Relaxed structures from a DFT study of N on O's site in amorphous In-Ga-Zn oxide (In:Ga:Zn = 3:1:2)

They can include metastable forms and reference structures, such as a clean host or a free molecule. Learned potentials proposed many of the starting structures, and made any amorphous part.

A periodic cell (Ga12In36NO95Zn24, charge -1), relaxed in r2SCAN:
168
Lattice="12.8884 0 0 0 12.8884 0 0 0 12.8884" pbc="T T T"
In 10.558 2.028 0.003
Ga 4.199 7.384 0.023
O 9.759 10.322 0.044
O 3.394 5.781 0.092
In 0.651 12.247 0.135
O 9.129 0.313 0.243
Zn 3.522 1.212 0.203
In 9.188 5.045 0.275
O 10.502 6.869 0.375
O 12.606 9.754 0.387
O 4.4 2.904 0.559
In 6.533 3.051 0.576
O 8.66 2.817 0.816
O 0.483 7.135 1.159
O 4.734 10.463 1.24
O 1.962 1.023 1.252
Zn 11.119 10.787 1.3
Ga 5.693 12.257 1.388
O 0.356 4.483 1.518
O 7.961 7.62 1.481
In 6.375 9.145 1.497
O 7.392 11.508 1.533
In 0.331 2.37 1.577
In 1.35 9.033 1.583
O 5.042 7.419 1.728
O 1.952 11.032 1.733
Ga 8.442 1.216 1.802
Zn 6.551 6.071 1.752
O 12.243 12.404 1.788
O 6.587 1.209 1.949
In 11.775 6.002 2.041
O 11.185 2.249 2.221
O 6.107 4.241 2.325
O 9.815 5.162 2.286
Zn 4.256 3.673 2.438
O 3.081 5.109 2.799
O 4.686 12.531 2.909
Zn 2.823 1.013 3.059
O 10.343 10.839 3.093
O 9.161 0.355 3.222
O 2.724 8.715 3.232
In 3.725 10.671 3.208
Zn 11.077 0.501 3.319
In 9.065 6.994 3.31
O 11.09 7.534 3.307
O 6.391 9.851 3.431
In 0.607 11.699 3.363
O 1.21 2.441 3.501
O 0.1 9.677 3.539
In 8.3 11.034 3.458
In 3.772 6.879 3.568
O 8.352 2.996 3.677
In 1.319 4.609 3.739
O 4.135 2.243 3.846
In 10.311 3.694 3.808
O 7.125 6.379 3.77
In 5.829 0.938 4.005
O 12.139 4.884 3.984
O 2.403 12.348 4.139
In 6.935 4.28 4.355
O 8.843 8.917 4.385
In 10.987 9.403 4.435
O 12.425 0.096 4.71
O 1.694 6.587 4.65
In 6.746 8.393 4.836
O 7.34 12.336 4.823
Zn 8.512 1.372 4.864
In 1.256 8.672 4.986
O 9.773 5.649 5.113
Zn 11.565 6.409 5.056
O 5.082 4.68 5.157
O 10.291 2.06 5.262
O 4.791 7.489 5.282
O 3.929 10.379 5.301
In 0.899 1.914 5.476
O 6.691 2.038 5.568
Zn 3.81 3.295 5.569
O 1.968 3.955 5.707
O 12.086 8.063 5.844
O 1.139 10.501 6.191
In 2.996 11.95 6.234
O 10.917 10.542 6.446
Ga 6.695 11.614 6.429
O 7.235 7.215 6.466
Zn 4.118 8.895 6.473
O 6.61 9.811 6.483
In 2.095 5.966 6.632
O 5.191 12.704 6.601
Zn 8.847 6.167 6.678
In 12.685 12.088 6.735
N 1.591 0.536 6.849
O 12.472 2.96 6.78
O 7.508 4.61 6.779
In 5.687 5.823 6.793
O 2.228 8.114 6.861
Ga 10.82 2.169 6.989
Ga 5.711 1.541 7.081
O 4.096 2.344 7.243
Zn 10.965 8.708 7.348
Zn 9.791 11.762 7.44
O 11.137 0.456 7.674
O 3.832 5.648 7.7
O 7.934 12.122 7.709
O 0.565 5.57 7.984
In 1.072 9.427 8.04
O 9.696 3.057 8.104
O 9.377 7.723 8.051
In 7.113 8.501 8.085
Ga 7.929 3.563 8.205
Ga 0.387 3.765 8.22
O 4.677 8.973 8.371
In 2.739 1.221 8.531
O 6.665 2.224 8.539
O 3.038 11.719 8.506
O 0.006 11.178 8.74
O 6.205 6.64 8.881
O 12.265 8.492 8.856
O 2.004 3.237 9.054
Zn 4.347 7.211 9.187
Zn 3.245 4.698 9.347
Ga 3.799 10.287 9.35
Zn 12.633 6.568 9.42
O 10.072 11.526 9.443
Zn 8.09 11.36 9.534
O 12.211 3.235 9.635
O 10.862 5.817 9.612
O 7.544 9.543 9.731
In 11.51 0.327 9.828
O 0.846 0.796 9.792
Ga 9.737 7.215 9.824
O 2.155 9.495 9.84
O 8.115 4.369 9.855
O 4.398 1.112 9.996
Ga 5.644 2.475 10.114
In 10.244 3.847 10.085
Zn 1.414 11.785 10.063
O 2.968 6.437 10.169
In 11.513 10.216 10.158
O 4.953 4.183 10.428
O 10.083 1.622 10.749
In 6.706 5.765 10.768
In 0.777 2.508 10.928
O 4.77 10.638 10.861
Zn 2.114 7.935 10.979
O 10.575 8.535 10.953
Zn 6.163 9.232 11.034
Zn 5.388 12.541 10.965
O 8.461 6.931 11.118
O 7.44 12.192 11.185
Zn 8.307 1.075 11.325
O 0.468 6.81 11.279
O 12.223 11.828 11.311
O 6.728 2.127 11.544
O 5.457 7.483 11.57
O 2.257 11.909 11.796
O 1.936 3.707 12.03
Zn 3.857 4.162 12.067
O 10.647 4.025 12.153
In 12.052 7.95 12.427
O 12.612 1.585 12.569
In 8.958 8.364 12.609
O 7.258 9.674 12.558
Zn 3.516 10.69 12.599
O 2.824 8.661 12.732
O 7.109 5.097 12.806
Ga 8.285 11.414 12.756
O 4.863 12.839 12.779
In 1.36 5.54 12.872

A periodic cell (Ga12In36NO95Zn24, charge -1), relaxed in HSE06:
168
Lattice="12.8884 0 0 0 12.8884 0 0 0 12.8884" pbc="T T T"
In 10.568 2.013 0.014
Ga 4.183 7.376 0.017
O 9.728 10.298 0.042
O 3.368 5.783 0.114
In 0.631 12.274 0.131
O 9.153 0.291 0.226
Zn 3.534 1.232 0.228
In 9.206 5.006 0.309
O 10.486 6.846 0.356
O 12.577 9.719 0.39
O 4.419 2.919 0.557
In 6.55 3.051 0.58
O 8.664 2.778 0.833
O 0.475 7.127 1.141
O 1.961 1.05 1.267
O 4.721 10.457 1.271
Zn 11.101 10.771 1.289
Ga 5.668 12.236 1.397
O 0.372 4.489 1.505
O 7.965 7.62 1.479
In 6.356 9.126 1.494
O 7.391 11.563 1.516
In 0.338 2.392 1.59
In 1.319 9.033 1.569
Zn 6.563 6.087 1.738
O 5.033 7.42 1.719
O 1.92 11.026 1.736
Ga 8.424 1.141 1.765
O 12.229 12.39 1.779
O 6.58 1.22 1.957
In 11.791 5.996 2.038
O 11.205 2.264 2.22
O 6.118 4.257 2.31
O 9.841 5.164 2.293
Zn 4.271 3.687 2.439
O 3.101 5.115 2.854
O 4.678 12.527 2.921
Zn 2.81 1.031 3.082
O 10.299 10.801 3.077
O 9.159 0.378 3.23
O 2.679 8.726 3.217
In 3.645 10.703 3.191
Zn 11.078 0.554 3.335
In 9.087 7.001 3.304
O 11.107 7.53 3.285
O 6.497 9.814 3.405
In 8.29 11.039 3.441
In 0.575 11.709 3.358
O 1.202 2.456 3.525
In 3.743 6.922 3.548
O 0.082 9.7 3.559
O 8.365 3.063 3.729
O 4.149 2.246 3.842
In 10.319 3.725 3.837
In 1.334 4.614 3.763
O 7.154 6.386 3.758
In 5.833 0.933 3.995
O 12.158 4.887 3.971
O 2.368 12.354 4.131
In 6.932 4.324 4.325
O 8.882 8.848 4.441
In 10.977 9.399 4.43
O 12.423 0.104 4.715
O 1.681 6.597 4.659
In 6.77 8.368 4.831
O 7.312 12.307 4.795
Zn 8.514 1.419 4.855
Zn 11.575 6.419 5.037
In 1.232 8.68 4.989
O 9.794 5.652 5.117
O 5.132 4.655 5.21
O 4.797 7.505 5.226
O 10.307 2.082 5.272
O 3.905 10.395 5.267
In 0.902 1.917 5.491
O 6.695 1.984 5.572
Zn 3.826 3.29 5.574
O 1.983 3.964 5.716
O 12.086 8.074 5.828
O 1.141 10.505 6.204
In 2.991 11.947 6.232
Zn 4.129 8.899 6.432
O 10.933 10.554 6.43
Ga 6.695 11.593 6.408
O 7.211 7.197 6.476
O 6.593 9.789 6.464
In 2.105 5.984 6.628
O 5.196 12.67 6.641
Zn 8.845 6.168 6.674
In 12.698 12.091 6.739
N 1.603 0.535 6.843
O 12.489 2.951 6.802
O 7.535 4.612 6.838
In 5.714 5.784 6.84
O 2.222 8.126 6.843
Ga 10.833 2.169 7.001
Ga 5.726 1.508 7.091
O 4.112 2.312 7.234
Zn 10.965 8.721 7.332
Zn 9.807 11.765 7.433
O 11.153 0.456 7.679
O 3.836 5.664 7.693
O 7.944 12.091 7.68
O 0.587 5.578 7.981
O 9.374 7.742 8.043
In 1.074 9.431 8.036
O 9.711 3.037 8.132
In 7.096 8.496 8.073
Ga 7.947 3.547 8.241
Ga 0.407 3.777 8.224
O 4.66 8.977 8.351
In 2.746 1.228 8.52
O 6.667 2.22 8.548
O 3.028 11.722 8.512
O 0.007 11.176 8.741
O 12.269 8.502 8.838
O 6.202 6.638 8.896
O 2.018 3.229 9.04
Zn 4.338 7.215 9.166
Zn 3.255 4.701 9.347
Ga 3.793 10.285 9.339
Zn 12.614 6.57 9.406
O 10.079 11.511 9.435
Zn 8.092 11.353 9.515
O 10.84 5.832 9.616
O 12.237 3.307 9.658
O 7.496 9.554 9.701
In 11.502 0.303 9.833
O 0.82 0.811 9.792
Ga 9.732 7.242 9.812
O 2.156 9.483 9.82
O 8.131 4.356 9.885
O 4.4 1.112 9.992
Ga 5.647 2.47 10.125
In 10.26 3.857 10.097
In 11.522 10.213 10.148
Zn 1.417 11.802 10.054
O 2.988 6.436 10.185
O 4.962 4.176 10.437
O 10.109 1.611 10.759
In 6.727 5.77 10.772
In 0.765 2.51 10.927
O 10.591 8.542 10.946
O 4.752 10.631 10.858
Zn 2.107 7.934 10.972
Zn 6.156 9.223 11.036
Zn 5.378 12.535 10.977
O 8.433 6.994 11.08
O 7.445 12.186 11.175
Zn 8.318 1.069 11.328
O 0.459 6.816 11.275
O 12.21 11.819 11.311
O 6.73 2.117 11.555
O 5.464 7.468 11.593
O 2.221 11.897 11.809
O 1.928 3.727 11.989
Zn 3.853 4.177 12.073
O 10.635 3.999 12.162
In 12.032 7.929 12.423
O 12.623 1.595 12.584
In 8.944 8.35 12.612
O 7.236 9.668 12.575
Zn 3.503 10.684 12.597
O 2.816 8.657 12.733
Ga 8.267 11.394 12.741
O 7.152 5.087 12.801
In 1.347 5.541 12.847
O 4.838 12.822 12.793
